Relaxed structures from a DFT study of these cases:
- Co on V's site in VSi2 (P6222)
- Co on Si's site in VSi2 (P6222)

They can include metastable forms and reference structures, such as a clean host or a free molecule. Learned potentials proposed many of the starting structures, and made any amorphous part.

A periodic cell (CoSi162V80), relaxed in r2SCAN:
243
Lattice="13.5865 0 0 -6.7932 11.7662 0 0 0 18.989" pbc="T T T"
Si 1.125 0.646 1.041
Si 10.197 3.276 1.041
Si 5.633 0.639 1.057
Si 10.14 0.625 1.055
Co -1.132 1.961 1.055
V 3.396 1.965 1.059
V 7.927 1.957 1.059
Si 1.182 3.297 1.055
Si 5.689 3.283 1.057
Si -1.143 4.573 1.068
Si 3.376 4.564 1.055
Si 7.899 4.559 1.053
V -3.386 5.865 1.055
V 1.135 5.88 1.051
V 5.664 5.885 1.055
Si -1.105 7.205 1.057
Si 3.423 7.208 1.053
Si 7.95 7.204 1.055
Si -3.421 8.484 1.055
Si 1.106 8.481 1.053
Si 5.634 8.483 1.057
V -5.672 9.823 1.055
V -1.135 9.803 1.055
V 3.393 9.808 1.051
Si -3.371 11.129 1.053
Si 1.153 11.124 1.055
Si 5.671 11.115 1.068
V 2.242 0.021 3.15
V 11.328 -0.001 3.162
Si -0.021 1.301 3.168
Si 4.528 1.281 3.163
Si 9.069 1.279 3.165
Si 2.253 2.643 3.165
Si 6.794 2.641 3.163
Si 11.343 2.621 3.168
V -0.006 3.923 3.162
V 4.532 3.924 3.165
V 9.08 3.901 3.15
Si -2.262 5.191 3.167
Si 2.262 5.204 3.165
Si 6.797 5.197 3.165
Si 0.001 6.56 3.165
Si 4.53 6.569 3.164
Si 9.059 6.566 3.162
V -2.266 7.845 3.165
V 2.264 7.844 3.162
V 6.795 7.843 3.165
Si -4.53 9.122 3.162
Si -0.001 9.12 3.164
Si 4.528 9.129 3.165
Si -2.268 10.491 3.165
Si 2.266 10.484 3.165
Si 6.791 10.497 3.167
V -0.003 11.765 3.165
Si 3.416 0.64 5.272
Si 7.952 0.637 5.275
Si 12.48 0.639 5.281
V 1.131 1.959 5.283
V 5.661 1.961 5.273
V 10.191 1.963 5.283
Si -1.158 3.283 5.281
Si 3.37 3.285 5.275
Si 7.906 3.282 5.272
Si 1.156 4.554 5.275
Si 5.69 4.56 5.274
Si 10.217 4.554 5.275
V -1.132 5.879 5.273
V 3.397 5.883 5.273
V 7.927 5.883 5.273
Si -3.422 7.204 5.272
Si 1.106 7.205 5.275
Si 5.637 7.206 5.273
Si -1.108 8.482 5.273
Si 3.422 8.483 5.275
Si 7.951 8.484 5.272
V -3.398 9.806 5.273
V 1.131 9.805 5.273
V 5.661 9.809 5.273
Si -5.688 11.134 5.275
Si -1.161 11.128 5.274
Si 3.373 11.134 5.275
Si 1.106 0.637 7.387
Si 5.634 0.639 7.384
Si 10.162 0.64 7.386
V -1.132 1.961 7.39
V 3.397 1.961 7.386
V 7.925 1.961 7.386
Si 1.16 3.282 7.386
Si 5.688 3.283 7.384
Si 10.216 3.285 7.387
Si -1.157 4.561 7.385
Si 3.371 4.561 7.384
Si 7.9 4.56 7.383
V -3.396 5.883 7.383
V 1.133 5.884 7.384
V 5.662 5.883 7.383
Si -1.107 7.204 7.384
Si 3.422 7.205 7.384
Si 7.952 7.205 7.383
Si -3.423 8.483 7.383
Si 1.106 8.483 7.384
Si 5.636 8.484 7.384
V -5.662 9.805 7.383
V -1.133 9.805 7.383
V 3.396 9.805 7.384
Si -3.372 11.128 7.383
Si 1.158 11.127 7.384
Si 5.686 11.128 7.385
V 2.265 0 9.495
V 6.793 0 9.494
V 11.322 0 9.494
Si 0.001 1.277 9.496
Si 4.529 1.277 9.495
Si 9.057 1.278 9.495
Si 2.265 2.644 9.495
Si 6.793 2.645 9.495
Si 11.321 2.645 9.496
V 0 3.922 9.494
V 4.529 3.922 9.494
V 9.057 3.922 9.495
Si -2.264 5.2 9.494
Si 2.265 5.2 9.494
Si 6.794 5.2 9.494
Si 0 6.567 9.494
Si 4.529 6.567 9.494
Si 9.058 6.567 9.494
V -2.265 7.844 9.494
V 2.264 7.844 9.494
V 6.793 7.844 9.494
Si -4.529 9.121 9.494
Si 0 9.122 9.494
Si 4.529 9.121 9.494
Si -2.265 10.489 9.494
Si 2.264 10.489 9.494
Si 6.793 10.488 9.494
Si 3.423 0.639 11.605
Si 7.951 0.638 11.605
Si 12.48 0.637 11.603
V 1.132 1.961 11.605
V 5.661 1.961 11.605
V 10.19 1.961 11.605
Si -1.158 3.285 11.603
Si 3.371 3.284 11.605
Si 7.899 3.283 11.605
Si 1.158 4.562 11.604
Si 5.687 4.561 11.605
Si 10.215 4.561 11.605
V -1.132 5.884 11.604
V 3.397 5.883 11.605
V 7.925 5.883 11.605
Si -3.423 7.205 11.605
Si 1.106 7.206 11.604
Si 5.636 7.206 11.605
Si -1.107 8.482 11.605
Si 3.422 8.483 11.604
Si 7.951 8.483 11.605
V -3.396 9.805 11.605
V 1.132 9.805 11.605
V 5.661 9.805 11.604
Si -5.686 11.127 11.605
Si -1.158 11.127 11.605
Si 3.371 11.127 11.604
Si 1.107 0.64 13.713
Si 5.635 0.639 13.715
Si 10.164 0.637 13.713
V -1.132 1.961 13.709
V 3.397 1.961 13.715
V 7.925 1.961 13.715
Si 1.158 3.285 13.713
Si 5.687 3.283 13.715
Si 10.215 3.282 13.713
Si -1.16 4.561 13.712
Si 3.371 4.561 13.715
Si 7.901 4.561 13.715
V -3.397 5.883 13.716
V 1.132 5.883 13.713
V 5.662 5.884 13.716
Si -1.106 7.204 13.716
Si 3.423 7.206 13.715
Si 7.952 7.206 13.716
Si -3.423 8.482 13.716
Si 1.106 8.482 13.715
Si 5.635 8.484 13.716
V -5.66 9.806 13.716
V -1.133 9.805 13.716
V 3.396 9.805 13.713
Si -3.372 11.127 13.715
Si 1.158 11.127 13.715
Si 5.688 11.127 13.712
V 2.261 0.002 15.826
V 6.793 -0.001 15.826
V 11.324 0 15.816
Si 0 1.278 15.818
Si 4.529 1.278 15.824
Si 9.065 1.276 15.824
Si 2.257 2.646 15.824
Si 6.793 2.645 15.824
Si 11.322 2.644 15.818
V -0.002 3.922 15.816
V 4.529 3.923 15.826
V 9.061 3.92 15.826
Si -2.259 5.195 15.824
Si 2.265 5.198 15.824
Si 6.795 5.201 15.826
Si -0.002 6.561 15.827
Si 4.53 6.57 15.825
Si 9.059 6.566 15.827
V -2.265 7.842 15.826
V 2.264 7.844 15.826
V 6.794 7.846 15.826
Si -4.53 9.123 15.827
Si -0.001 9.118 15.825
Si 4.531 9.128 15.827
Si -2.266 10.487 15.826
Si 2.263 10.49 15.824
Si 6.788 10.493 15.824
Si 3.417 0.643 17.934
Si 7.948 0.643 17.934
Si 12.47 0.669 17.931
V 1.13 1.955 17.937
V 5.661 1.961 17.937
V 10.192 1.967 17.937
Si -1.148 3.253 17.931
Si 3.374 3.279 17.934
Si 7.905 3.279 17.934
Si 1.151 4.552 17.934
Si 5.689 4.561 17.935
Si 10.222 4.554 17.932
V -1.125 5.853 17.949
V 3.399 5.885 17.934
V 7.926 5.885 17.934
Si -3.423 7.204 17.937
Si 1.109 7.203 17.936
Si 5.635 7.21 17.934
Si -1.106 8.479 17.934
Si 3.42 8.485 17.936
Si 7.951 8.484 17.937
V -3.397 9.804 17.934
V 1.129 9.804 17.934
V 5.654 9.835 17.949
Si -5.693 11.134 17.932
Si -1.16 11.128 17.935
Si 3.378 11.137 17.934

A periodic cell (CoSi161V81, net moment 1.9 μB), relaxed in r2SCAN:
243
Lattice="13.5865 0 0 -6.7932 11.7662 0 0 0 18.989" pbc="T T T"
V 3.412 1.96 1
Si 5.692 3.281 1.046
Si -3.37 11.13 1.047
Si 5.621 0.645 1.072
Si 10.162 0.639 1.055
Si 1.13 0.66 1.059
V 7.924 1.961 1.056
V 12.445 1.957 1.053
Si 1.187 3.258 1.126
Si 10.216 3.284 1.057
Si 3.372 4.547 1.061
Si -1.15 4.555 1.052
Si 7.901 4.562 1.054
V 1.138 5.885 1.065
V 5.662 5.882 1.057
V 10.188 5.883 1.052
Si -1.105 7.204 1.059
Si 3.421 7.201 1.058
Si 7.952 7.206 1.055
Si -3.419 8.483 1.054
Si 1.107 8.485 1.056
Si 5.635 8.484 1.057
V -5.66 9.804 1.06
V -1.13 9.807 1.057
V 3.397 9.807 1.057
Si 1.154 11.129 1.056
Si 5.691 11.132 1.057
V 6.792 0.006 3.167
V 11.323 0.006 3.162
Si 0.086 1.349 3.154
Si 4.443 1.349 3.176
Si 9.058 1.281 3.165
Co 2.264 2.585 3.165
Si 6.788 2.64 3.162
Si 11.328 2.64 3.167
V -0.043 3.946 3.174
V 4.572 3.946 3.156
V 9.058 3.923 3.165
Si 2.264 5.06 3.165
Si -2.27 5.201 3.161
Si 6.799 5.201 3.169
Si 0.01 6.564 3.168
Si 4.518 6.564 3.161
Si 9.058 6.566 3.165
V -2.264 7.848 3.166
V 2.264 7.841 3.165
V 6.793 7.848 3.164
Si -4.529 9.115 3.165
Si -0.001 9.123 3.166
Si 4.53 9.123 3.164
Si -2.265 10.509 3.163
Si 2.264 10.494 3.165
Si 6.794 10.509 3.167
V -4.529 11.725 3.165
Si 3.342 3.258 5.204
Si 7.953 0.639 5.275
Si 12.494 0.645 5.258
Si 3.399 0.66 5.27
V 1.117 1.96 5.33
V 5.67 1.957 5.277
V 10.191 1.961 5.274
Si -1.163 3.281 5.284
Si 7.9 3.284 5.273
Si 1.157 4.547 5.269
Si 5.679 4.555 5.277
Si 10.214 4.562 5.276
V -1.133 5.882 5.272
V 3.391 5.885 5.265
V 7.928 5.883 5.277
Si -3.423 7.206 5.274
Si 1.108 7.201 5.272
Si 5.634 7.204 5.27
Si -1.106 8.484 5.273
Si 3.422 8.485 5.274
Si 7.948 8.483 5.276
V -3.397 9.804 5.27
V 1.131 9.807 5.272
V 5.659 9.807 5.273
Si -5.688 11.13 5.283
Si -1.163 11.132 5.272
Si 3.375 11.129 5.274
Si 1.107 0.632 7.403
Si 5.633 0.638 7.384
Si 10.165 0.638 7.384
V -1.127 1.962 7.386
V 3.39 1.962 7.383
V 7.925 1.96 7.384
Si 1.161 3.293 7.397
Si 5.683 3.281 7.383
Si 10.216 3.284 7.385
Si 3.371 4.543 7.358
Si -1.157 4.564 7.386
Si 7.898 4.559 7.384
V -3.398 5.884 7.385
V 1.131 5.887 7.384
V 5.658 5.881 7.381
Si -1.108 7.206 7.385
Si 3.418 7.201 7.384
Si 7.95 7.205 7.385
Si -3.422 8.485 7.384
Si 1.106 8.482 7.382
Si 5.635 8.482 7.383
V -1.133 9.805 7.384
V 3.397 9.805 7.384
V 7.924 9.803 7.386
Si -3.371 11.131 7.38
Si 1.158 11.127 7.384
Si 5.683 11.13 7.382
V 2.266 -0.001 9.499
V 6.792 0.001 9.493
V 11.321 -0.001 9.496
Si -0.002 1.28 9.5
Si 4.528 1.279 9.493
Si 9.058 1.277 9.494
Si 2.265 2.645 9.499
Si 6.792 2.645 9.493
Si 11.321 2.644 9.496
V -0.002 3.923 9.499
V 4.528 3.924 9.494
V 9.057 3.922 9.494
Si -2.265 5.2 9.495
Si 2.27 5.199 9.487
Si 6.792 5.2 9.493
Si 0 6.567 9.495
Si 4.528 6.565 9.493
Si 9.057 6.567 9.495
V -2.265 7.844 9.495
V 2.264 7.844 9.494
V 6.793 7.844 9.494
Si -4.529 9.121 9.495
Si -0.001 9.122 9.494
Si 4.528 9.12 9.494
Si -2.266 10.489 9.493
Si 2.264 10.489 9.494
Si 6.791 10.488 9.494
Si 3.424 0.639 11.605
Si 7.951 0.639 11.604
Si 12.479 0.638 11.607
V 1.132 1.961 11.606
V 5.661 1.961 11.603
V 10.189 1.961 11.605
Si -1.159 3.284 11.606
Si 3.372 3.285 11.606
Si 7.899 3.283 11.604
Si 1.16 4.563 11.602
Si 5.687 4.561 11.603
Si 10.215 4.561 11.605
V -1.132 5.883 11.605
V 3.397 5.884 11.604
V 7.925 5.883 11.604
Si -3.423 7.205 11.605
Si 1.106 7.206 11.604
Si 5.634 7.205 11.604
Si -1.106 8.483 11.604
Si 3.422 8.483 11.604
Si 7.951 8.482 11.604
V -3.397 9.805 11.605
V 1.132 9.805 11.604
V 5.66 9.805 11.605
Si -5.688 11.127 11.605
Si -1.158 11.127 11.603
Si 3.37 11.127 11.605
Si 1.105 0.639 13.713
Si 5.636 0.638 13.712
Si 10.164 0.639 13.715
V -1.132 1.961 13.715
V 3.397 1.961 13.713
V 7.926 1.961 13.714
Si 1.157 3.285 13.713
Si 5.688 3.284 13.712
Si 10.216 3.283 13.715
Si -1.158 4.561 13.715
Si 3.369 4.563 13.716
Si 7.9 4.561 13.714
V -3.396 5.883 13.715
V 1.132 5.884 13.715
V 5.661 5.883 13.714
Si -1.106 7.205 13.715
Si 3.422 7.206 13.714
Si 7.952 7.205 13.714
Si -3.422 8.482 13.714
Si 1.107 8.483 13.714
Si 5.635 8.483 13.714
V -5.661 9.805 13.714
V -1.131 9.805 13.714
V 3.397 9.805 13.714
Si -3.369 11.127 13.714
Si 1.159 11.127 13.714
Si 5.687 11.127 13.716
V 2.263 -0.001 15.819
V 6.794 -0.001 15.822
V 11.323 0.001 15.825
Si 0.001 1.279 15.825
Si 4.531 1.28 15.819
Si 9.058 1.277 15.825
Si 2.263 2.645 15.82
Si 6.795 2.644 15.823
Si 11.323 2.645 15.826
V 0.001 3.924 15.825
V 4.531 3.923 15.82
V 9.058 3.922 15.824
Si -2.263 5.2 15.825
Si 2.259 5.199 15.832
Si 6.794 5.2 15.823
Si 0 6.565 15.826
Si 4.529 6.567 15.824
Si 9.058 6.567 15.824
V -2.264 7.844 15.824
V 2.265 7.844 15.825
V 6.794 7.844 15.824
Si -4.529 9.121 15.824
Si 0.001 9.12 15.825
Si 4.529 9.122 15.825
Si -2.262 10.488 15.824
Si 2.265 10.489 15.825
Si 6.795 10.489 15.826
Si 3.422 0.632 17.915
Si 7.951 0.638 17.935
Si 12.482 0.638 17.935
V 1.139 1.962 17.935
V 5.656 1.962 17.932
V 10.19 1.96 17.934
Si -1.154 3.281 17.936
Si 3.368 3.293 17.922
Si 7.899 3.284 17.934
Si 5.686 4.564 17.933
Si 10.217 4.559 17.935
V -1.129 5.881 17.937
V 3.398 5.887 17.934
V 7.927 5.884 17.933
Si -3.421 7.205 17.934
Si 1.11 7.201 17.935
Si 5.637 7.206 17.934
Si -1.106 8.482 17.936
Si 3.423 8.482 17.937
Si 7.951 8.485 17.935
V -3.396 9.803 17.932
V 1.132 9.805 17.934
V 5.662 9.805 17.935
Si -5.686 11.131 17.939
Si -1.155 11.13 17.937
Si 3.371 11.127 17.935
Si 1.158 4.543 17.96
